Relaxed structures: Pmc21 InGaN2(100) [wurtzite (11-20)] on I41/amd CaCrO4(110)

2 cells of InGaN2(100) on 2 of CaCrO4(110), with [010] along [1-1-1]; the film is strained by +3.5% and −3.2% in the plane and −0.1% along its normal. The learned potential PET-MAD placed the film on the substrate, for up to three pairs of terminations. DFT then relaxed up to 6 Å on each side of the interface, with the rest of the substrate held and the rest of the film rigid, and the same atoms of each slab alone.

The interface (16 Ca, 16 Cr, 28 Ga, 28 In, 56 N and 64 O atoms), relaxed in r2SCAN+rVV10:
208
Lattice="5.9858 0 0 0.553 10.6678 0 0 0 56" pbc="T T F"
O 4.767 1.315 6.525
O 4.496 4.009 6.516
O 2.05 6.649 6.525
O 1.779 9.343 6.516
Cr 4.626 2.664 7.416
Cr 1.909 7.998 7.416
Ca 2.989 -0.001 7.593
Ca 6.258 5.333 7.593
O 3.267 2.35 8.328
O 5.973 2.98 8.342
O 0.551 7.684 8.328
O 3.256 8.314 8.342
O 1.309 0.356 9.112
O 1.951 4.981 9.121
O 4.578 5.69 9.112
O 5.221 10.315 9.121
Cr 5.985 0 10.031
Ca 1.634 2.667 9.992
Cr 3.268 5.334 10.031
Ca 4.903 8.001 9.992
O 5.737 1.328 10.948
O 3.524 4.003 10.944
O 3.021 6.662 10.948
O 0.808 9.337 10.944
O 2.731 1.326 11.633
O 0.539 4.006 11.636
O 6 6.66 11.633
O 3.809 9.34 11.636
Cr 2.993 0 12.557
Ca 4.628 2.667 12.557
Cr 0.277 5.334 12.557
Ca 1.911 8.001 12.557
O 4.31 0.377 13.483
O 4.945 4.957 13.483
O 1.593 5.711 13.483
O 2.229 10.291 13.483
O 0.318 2.29 14.183
O 2.952 3.044 14.183
O 3.587 7.624 14.183
O 6.221 8.378 14.183
Ca 0 0 15.109
Cr 1.635 2.667 15.109
Ca 3.269 5.334 15.109
Cr 4.904 8.001 15.109
O 1.897 1.322 16.035
O 1.373 4.011 16.035
O 5.166 6.656 16.035
O 4.642 9.345 16.035
O 4.889 1.322 16.735
O 4.366 4.011 16.735
O 2.173 6.656 16.735
O 1.649 9.345 16.735
Ca 2.993 0 17.66
Cr 4.628 2.667 17.66
Ca 0.277 5.334 17.66
Cr 1.911 8.001 17.66
O 3.311 2.29 18.586
O 5.945 3.044 18.586
O 0.594 7.624 18.586
O 3.228 8.378 18.586
O 1.317 0.377 19.286
O 1.952 4.957 19.286
O 4.586 5.711 19.286
O 5.222 10.291 19.286
Cr 0 0 20.212
Ca 1.635 2.667 20.212
Cr 3.269 5.334 20.212
Ca 4.904 8.001 20.212
O 5.729 1.321 21.138
O 3.532 4.005 21.127
O 3.018 6.669 21.124
O 0.804 9.325 21.118
O 2.824 1.311 21.836
O 0.571 4.029 21.84
O 5.965 6.682 21.88
O 3.829 9.27 21.94
Ca 1.907 8.011 22.605
Ca 4.568 2.68 22.785
Cr 6.258 5.335 22.782
Cr 3.592 10.665 22.806
O 4.951 4.889 23.664
O 1.593 5.745 23.685
O 2.263 10.411 23.688
O 4.313 0.341 23.778
O 0.3 2.149 24.249
O 2.835 3.135 24.511
O 0.962 8.462 24.582
Cr 1.417 2.757 25.276
O 5.045 6.848 25.307
Ca 0.007 0.072 25.465
Ca 3.184 5.24 25.53
Cr 6.327 7.63 25.854
O 0.823 4.07 25.964
O 1.645 1.516 26.402
O 1.626 6.744 26.542
O 5.916 8.934 26.808
N 4.561 1.016 27.62
N 3.045 3.804 27.683
N 3.07 9.184 27.786
Ga 2.902 1.907 27.896
N 4.615 6.419 27.851
Ga 2.961 7.344 28.018
Ga 4.772 9.884 28.095
Ga 4.614 4.624 28.235
In 5.64 1.803 29.323
In 1.836 4.52 29.352
In 5.85 7.215 29.425
In 2.008 9.901 29.444
N 1.791 1.399 29.46
N 1.949 6.683 29.546
N 5.745 3.956 29.57
N 5.9 9.353 29.594
N 4.505 1.18 31.096
Ga 2.709 1.914 31.141
N 2.916 3.849 31.108
N 4.743 6.485 31.136
N 3.164 9.172 31.131
Ga 4.733 4.557 31.197
Ga 2.956 7.234 31.163
Ga 4.975 9.913 31.2
N 1.731 1.382 32.806
In 5.602 1.872 32.805
N 5.67 4.031 32.806
In 1.81 4.551 32.808
N 2.007 6.716 32.806
In 5.879 7.205 32.805
N 5.946 9.365 32.806
In 2.086 9.885 32.808
N 4.477 1.154 34.475
Ga 2.69 1.899 34.475
N 2.922 3.827 34.477
Ga 4.741 4.555 34.475
N 4.753 6.488 34.475
Ga 2.967 7.233 34.475
N 3.199 9.161 34.477
Ga 5.017 9.889 34.475
N 1.731 1.382 36.144
In 5.602 1.872 36.144
N 5.67 4.031 36.145
In 1.81 4.551 36.146
N 2.007 6.716 36.144
In 5.879 7.205 36.144
N 5.946 9.365 36.145
In 2.086 9.885 36.146
N 4.477 1.154 37.813
Ga 2.69 1.899 37.813
N 2.922 3.827 37.815
Ga 4.741 4.555 37.813
N 4.753 6.488 37.813
Ga 2.967 7.233 37.813
N 3.199 9.161 37.815
Ga 5.017 9.889 37.813
N 1.731 1.382 39.482
In 5.602 1.872 39.482
N 5.67 4.031 39.483
In 1.81 4.551 39.484
N 2.007 6.716 39.482
In 5.879 7.205 39.482
N 5.946 9.365 39.483
In 2.086 9.885 39.484
N 4.477 1.154 41.151
Ga 2.69 1.899 41.152
N 2.922 3.827 41.153
Ga 4.741 4.555 41.152
N 4.753 6.488 41.151
Ga 2.967 7.233 41.152
N 3.199 9.161 41.153
Ga 5.017 9.889 41.152
N 1.731 1.382 42.82
In 5.602 1.872 42.82
N 5.67 4.031 42.821
In 1.81 4.551 42.822
N 2.007 6.716 42.82
In 5.879 7.205 42.82
N 5.946 9.365 42.821
In 2.086 9.885 42.822
N 4.477 1.154 44.489
Ga 2.69 1.899 44.49
N 2.922 3.827 44.491
Ga 4.741 4.555 44.49
N 4.753 6.488 44.489
Ga 2.967 7.233 44.49
N 3.199 9.161 44.491
Ga 5.017 9.889 44.49
N 1.733 1.379 46.142
In 5.601 1.876 46.144
N 2.01 6.713 46.142
In 5.877 7.21 46.144
N 5.671 4.038 46.15
In 1.816 4.543 46.154
N 5.947 9.372 46.15
In 2.093 9.877 46.154
Ga 2.676 1.878 47.84
Ga 4.752 4.558 47.848
Ga 2.953 7.212 47.84
Ga 5.029 9.892 47.848
N 4.467 1.155 47.851
N 2.942 3.808 47.852
N 4.744 6.489 47.851
N 3.219 9.142 47.852
In 5.725 1.984 49.349
In 6.001 7.318 49.349
N 1.725 1.332 49.435
In 1.699 4.617 49.363
N 2.001 6.666 49.435
In 1.976 9.951 49.363
N 5.67 4.045 49.469
N 5.946 9.379 49.469

The strained slab of Pmc21 InGaN2(100) [wurtzite (11-20)] alone (28 Ga, 28 In and 56 N atoms), relaxed in r2SCAN+rVV10:
112
Lattice="5.9858 0 0 0.553 10.6678 0 0 0 35.84" pbc="T T F"
N 4.499 1.097 7.065
N 2.892 3.812 7.092
N 4.775 6.431 7.065
N 3.168 9.146 7.092
Ga 2.929 2.006 7.406
Ga 4.507 4.653 7.413
Ga 3.205 7.34 7.406
Ga 4.784 9.987 7.413
In 5.635 1.863 8.694
In 1.762 4.552 8.715
In 5.912 7.197 8.694
In 2.039 9.886 8.715
N 1.743 1.375 8.811
N 5.661 4.01 8.825
N 2.019 6.709 8.811
N 5.938 9.344 8.825
N 4.491 1.175 10.427
N 2.899 3.854 10.434
N 4.768 6.509 10.427
N 3.175 9.188 10.434
Ga 2.705 1.92 10.479
Ga 4.716 4.576 10.481
Ga 2.981 7.254 10.479
Ga 4.993 9.91 10.481
N 1.727 1.397 12.111
In 5.599 1.886 12.111
N 5.666 4.045 12.112
In 1.806 4.565 12.114
N 2.004 6.731 12.111
In 5.875 7.22 12.111
N 5.942 9.379 12.112
In 2.082 9.899 12.114
N 4.473 1.168 13.78
Ga 2.687 1.913 13.781
N 2.918 3.841 13.782
Ga 4.737 4.569 13.781
N 4.75 6.502 13.78
Ga 2.963 7.247 13.781
N 3.195 9.175 13.782
Ga 5.013 9.903 13.781
N 1.727 1.397 15.45
In 5.599 1.886 15.449
N 2.004 6.731 15.45
In 5.875 7.22 15.449
N 5.666 4.045 15.45
In 1.806 4.565 15.452
N 5.942 9.379 15.45
In 2.082 9.899 15.452
N 4.473 1.168 17.119
Ga 2.687 1.913 17.119
N 2.918 3.841 17.121
Ga 4.737 4.569 17.119
N 4.75 6.502 17.119
Ga 2.963 7.247 17.119
N 3.195 9.175 17.121
Ga 5.013 9.903 17.119
N 1.727 1.397 18.788
In 5.599 1.886 18.788
N 5.666 4.045 18.789
In 1.806 4.565 18.79
N 2.004 6.731 18.788
In 5.875 7.22 18.788
N 5.942 9.379 18.789
In 2.082 9.899 18.79
N 4.473 1.168 20.457
Ga 2.687 1.913 20.457
N 2.918 3.841 20.459
Ga 4.737 4.569 20.458
N 4.75 6.502 20.457
Ga 2.963 7.247 20.457
N 3.195 9.175 20.459
Ga 5.013 9.903 20.458
N 1.727 1.397 22.126
In 5.599 1.886 22.126
N 5.666 4.045 22.127
In 1.806 4.565 22.128
N 2.004 6.731 22.126
In 5.875 7.22 22.126
N 5.942 9.379 22.127
In 2.082 9.899 22.128
N 4.473 1.168 23.795
Ga 2.687 1.913 23.796
N 2.918 3.841 23.797
Ga 4.737 4.569 23.796
N 4.75 6.502 23.795
Ga 2.963 7.247 23.796
N 3.195 9.175 23.797
Ga 5.013 9.903 23.796
N 1.73 1.393 25.447
In 5.597 1.89 25.45
N 2.006 6.727 25.447
In 5.874 7.224 25.45
N 5.667 4.053 25.456
In 1.813 4.557 25.46
N 5.944 9.386 25.456
In 2.089 9.891 25.46
Ga 2.672 1.892 27.145
Ga 2.949 7.226 27.145
N 4.464 1.169 27.157
N 2.939 3.822 27.158
Ga 4.749 4.572 27.154
N 4.74 6.503 27.157
N 3.215 9.156 27.158
Ga 5.025 9.906 27.154
N 1.721 1.346 28.741
In 5.721 1.998 28.655
In 1.696 4.631 28.669
N 1.998 6.68 28.741
In 5.998 7.332 28.655
In 1.972 9.965 28.669
N 5.666 4.059 28.775
N 5.942 9.393 28.775

The interface (16 Ca, 16 Cr, 28 Ga, 28 In, 56 N and 64 O atoms), relaxed in r2SCAN+rVV10:
208
Lattice="5.9858 0 0 0.553 10.6678 0 0 0 57.6" pbc="T T F"
O 4.767 1.315 7.025
O 4.496 4.009 7.016
O 2.05 6.649 7.025
O 1.779 9.343 7.016
Cr 4.626 2.664 7.917
Cr 1.909 7.998 7.917
Ca 2.989 -0.001 8.093
Ca 6.258 5.333 8.093
O 3.267 2.35 8.829
O 5.973 2.98 8.843
O 0.551 7.684 8.829
O 3.256 8.314 8.843
O 1.309 0.356 9.613
O 1.951 4.981 9.621
O 4.578 5.69 9.613
O 5.221 10.315 9.621
Cr 5.985 0 10.531
Ca 1.634 2.667 10.492
Cr 3.268 5.334 10.531
Ca 4.903 8.001 10.492
O 5.737 1.328 11.449
O 3.524 4.003 11.444
O 3.021 6.662 11.449
O 0.808 9.337 11.444
O 2.731 1.326 12.134
O 0.539 4.006 12.137
O 6 6.66 12.134
O 3.809 9.34 12.137
Cr 2.993 0 13.058
Ca 4.628 2.667 13.058
Cr 0.277 5.334 13.058
Ca 1.911 8.001 13.058
O 4.31 0.377 13.984
O 4.945 4.957 13.984
O 1.593 5.711 13.984
O 2.229 10.291 13.984
O 0.318 2.29 14.683
O 2.952 3.044 14.683
O 3.587 7.624 14.683
O 6.221 8.378 14.683
Ca 0 0 15.609
Cr 1.635 2.667 15.609
Ca 3.269 5.334 15.609
Cr 4.904 8.001 15.609
O 1.897 1.322 16.535
O 1.373 4.011 16.535
O 5.166 6.656 16.535
O 4.642 9.345 16.535
O 4.889 1.322 17.235
O 4.366 4.011 17.235
O 2.173 6.656 17.235
O 1.649 9.345 17.235
Ca 2.993 0 18.161
Cr 4.628 2.667 18.161
Ca 0.277 5.334 18.161
Cr 1.911 8.001 18.161
O 3.311 2.29 19.087
O 5.945 3.044 19.087
O 0.594 7.624 19.087
O 3.228 8.378 19.087
O 1.317 0.377 19.787
O 1.952 4.957 19.787
O 4.586 5.711 19.787
O 5.222 10.291 19.787
Cr 0 0 20.713
Ca 1.635 2.667 20.713
Cr 3.269 5.334 20.713
Ca 4.904 8.001 20.713
O 5.731 1.337 21.628
O 3.537 4.009 21.639
O 3.006 6.669 21.634
O 0.819 9.341 21.64
O 0.527 4.042 22.328
O 5.925 6.716 22.347
O 2.74 1.32 22.365
O 3.825 9.325 22.387
Cr 6.205 5.371 23.233
Ca 2.014 8.005 23.24
Ca 4.667 2.627 23.264
Cr 3.539 10.662 23.303
O 1.508 5.803 24.148
O 4.289 0.378 24.223
O 4.937 4.953 24.181
O 2.196 10.289 24.178
O 2.929 3.094 24.785
O 0.333 2.201 25
O 3.367 7.709 25.109
Ca 3.152 5.353 25.588
Cr 1.726 2.612 25.794
Ca 5.982 0.111 26.006
O 4.516 9.527 26.503
O 2.174 1.332 26.709
Cr 3.316 8.382 26.692
O 1.404 3.902 26.76
O 1.818 9.086 26.905
O 2.967 6.698 27.239
N 5.737 0.459 28.489
In 3.732 1.188 28.525
N 3.949 3.289 28.625
In 6.014 3.822 28.57
In 6.181 8.976 28.588
N 6.147 5.911 28.701
N 4.139 8.401 28.657
In 4.121 6.266 28.884
N 2.574 0.309 30.101
Ga 0.758 1.015 30.103
N 1.118 2.931 30.159
Ga 2.936 3.676 30.25
N 1.359 8.307 30.223
Ga 3.149 9.049 30.199
Ga 1.106 6.37 30.284
N 2.841 5.585 30.381
In 3.705 0.988 31.845
N 5.85 0.538 31.864
N 3.827 3.134 31.934
In 5.95 3.649 31.852
N 6.122 5.831 31.946
N 4.088 8.537 31.884
In 6.219 9.048 31.888
In 4.038 6.37 31.959
N 2.607 0.294 33.555
Ga 0.821 1.039 33.556
N 1.052 2.967 33.557
Ga 2.871 3.695 33.556
N 2.884 5.628 33.555
Ga 1.097 6.373 33.556
N 1.329 8.301 33.557
Ga 3.147 9.029 33.556
N 5.847 0.522 35.225
In 3.733 1.012 35.224
N 3.8 3.171 35.225
In 5.926 3.691 35.227
N 6.123 5.856 35.225
In 4.009 6.346 35.224
N 4.076 8.505 35.225
In 6.202 9.025 35.227
N 2.607 0.294 36.894
Ga 0.821 1.039 36.894
N 1.052 2.967 36.895
Ga 2.871 3.695 36.894
N 2.884 5.628 36.894
Ga 1.097 6.373 36.894
N 1.329 8.301 36.895
Ga 3.147 9.029 36.894
N 5.847 0.522 38.563
In 3.733 1.012 38.562
N 3.8 3.171 38.563
In 5.926 3.691 38.565
N 6.123 5.856 38.563
In 4.009 6.346 38.562
N 4.076 8.505 38.563
In 6.202 9.025 38.565
N 2.607 0.294 40.232
Ga 0.821 1.039 40.232
N 1.052 2.967 40.234
Ga 2.871 3.695 40.232
N 2.884 5.628 40.232
Ga 1.097 6.373 40.232
N 1.329 8.301 40.234
Ga 3.147 9.029 40.232
N 5.847 0.522 41.901
In 3.733 1.012 41.901
N 3.8 3.171 41.902
In 5.926 3.691 41.903
N 6.123 5.856 41.901
In 4.009 6.346 41.901
N 4.076 8.505 41.902
In 6.202 9.025 41.903
N 2.607 0.294 43.57
Ga 0.821 1.039 43.571
N 1.052 2.967 43.572
Ga 2.871 3.695 43.571
N 2.884 5.628 43.57
Ga 1.097 6.373 43.571
N 1.329 8.301 43.572
Ga 3.147 9.029 43.571
N 5.847 0.522 45.239
In 3.733 1.012 45.239
N 3.8 3.171 45.24
In 5.926 3.691 45.241
N 6.123 5.856 45.239
In 4.009 6.346 45.239
N 4.076 8.505 45.24
In 6.202 9.025 45.241
N 2.626 0.3 46.926
Ga 0.837 1.043 46.87
N 1.031 2.977 46.923
Ga 2.85 3.7 46.868
N 2.902 5.634 46.926
Ga 1.113 6.377 46.87
N 1.308 8.311 46.923
Ga 3.127 9.034 46.868
N 5.863 0.5 48.546
N 3.795 3.137 48.53
N 6.139 5.834 48.546
N 4.071 8.471 48.53
In 5.886 3.674 48.641
In 6.162 9.008 48.641
In 3.77 0.984 48.655
In 4.046 6.318 48.655
Ga 1.062 1.119 49.949
Ga 2.646 3.765 49.943
Ga 1.339 6.452 49.949
Ga 2.922 9.099 49.943
N 2.634 0.211 50.287
N 1.027 2.927 50.268
N 2.911 5.545 50.287
N 1.304 8.261 50.268

The strained slab of Pmc21 InGaN2(100) [wurtzite (11-20)] alone (28 Ga, 28 In and 56 N atoms), relaxed in r2SCAN+rVV10:
112
Lattice="5.9858 0 0 0.553 10.6678 0 0 0 35.84" pbc="T T F"
N 0.311 0.777 7.11
N 4.278 3.486 7.079
N 0.587 6.111 7.11
N 4.554 8.82 7.079
In 4.304 1.417 7.163
In 0.313 4.049 7.157
In 4.581 6.751 7.163
In 0.589 9.383 7.157
N 3.063 0.593 8.681
Ga 1.274 1.316 8.697
N 1.545 3.246 8.683
Ga 3.353 3.996 8.694
N 3.34 5.926 8.681
Ga 1.551 6.65 8.697
N 1.821 8.58 8.683
Ga 3.63 9.33 8.694
N 0.336 0.815 10.401
In 4.201 1.312 10.38
N 4.272 3.473 10.393
In 0.416 3.979 10.376
N 0.612 6.149 10.401
In 4.478 6.646 10.38
N 4.549 8.807 10.393
In 0.692 9.313 10.376
N 3.079 0.595 12.043
Ga 1.292 1.339 12.044
N 1.524 3.268 12.045
Ga 3.342 3.995 12.044
N 3.355 5.929 12.043
Ga 1.568 6.673 12.044
N 1.8 8.602 12.045
Ga 3.619 9.329 12.044
N 0.332 0.823 13.713
In 4.204 1.312 13.712
N 4.271 3.472 13.713
In 0.411 3.991 13.715
N 0.609 6.157 13.713
In 4.48 6.646 13.712
N 4.547 8.806 13.713
In 0.688 9.325 13.715
N 3.079 0.595 15.382
Ga 1.292 1.339 15.382
N 1.524 3.268 15.383
Ga 3.342 3.995 15.382
N 3.355 5.929 15.382
Ga 1.568 6.673 15.382
N 1.8 8.602 15.383
Ga 3.619 9.329 15.382
N 0.332 0.823 17.051
In 4.204 1.312 17.05
N 4.271 3.472 17.052
In 0.411 3.991 17.053
N 0.609 6.157 17.051
In 4.48 6.646 17.05
N 4.547 8.806 17.052
In 0.688 9.325 17.053
N 3.079 0.595 18.72
Ga 1.292 1.339 18.72
N 1.524 3.268 18.722
Ga 3.342 3.995 18.72
N 3.355 5.929 18.72
Ga 1.568 6.673 18.72
N 1.8 8.602 18.722
Ga 3.619 9.329 18.72
N 0.332 0.823 20.389
In 4.204 1.312 20.389
N 4.271 3.472 20.39
In 0.411 3.991 20.391
N 0.609 6.157 20.389
In 4.48 6.646 20.389
N 4.547 8.806 20.39
In 0.688 9.325 20.391
N 3.079 0.595 22.058
Ga 1.292 1.339 22.058
N 1.524 3.268 22.06
Ga 3.342 3.995 22.059
N 3.355 5.929 22.058
Ga 1.568 6.673 22.058
N 1.8 8.602 22.06
Ga 3.619 9.329 22.059
N 0.332 0.823 23.727
In 4.204 1.312 23.727
N 4.271 3.472 23.728
In 0.411 3.991 23.729
N 0.609 6.157 23.727
In 4.48 6.646 23.727
N 4.547 8.806 23.728
In 0.688 9.325 23.729
N 3.097 0.601 25.414
Ga 1.308 1.344 25.358
N 1.502 3.277 25.411
Ga 3.322 4.001 25.356
N 3.373 5.935 25.414
Ga 1.585 6.678 25.358
N 1.779 8.611 25.411
Ga 3.598 9.335 25.356
N 0.348 0.801 27.034
N 4.266 3.438 27.018
N 0.625 6.135 27.034
N 4.542 8.771 27.018
In 4.241 1.284 27.143
In 0.371 3.974 27.129
In 4.518 6.618 27.143
In 0.647 9.308 27.129
Ga 1.533 1.419 28.437
Ga 3.117 4.066 28.431
Ga 1.81 6.753 28.437
Ga 3.393 9.4 28.431
N 3.105 0.512 28.775
N 1.498 3.227 28.756
N 3.382 5.846 28.775
N 1.775 8.561 28.756
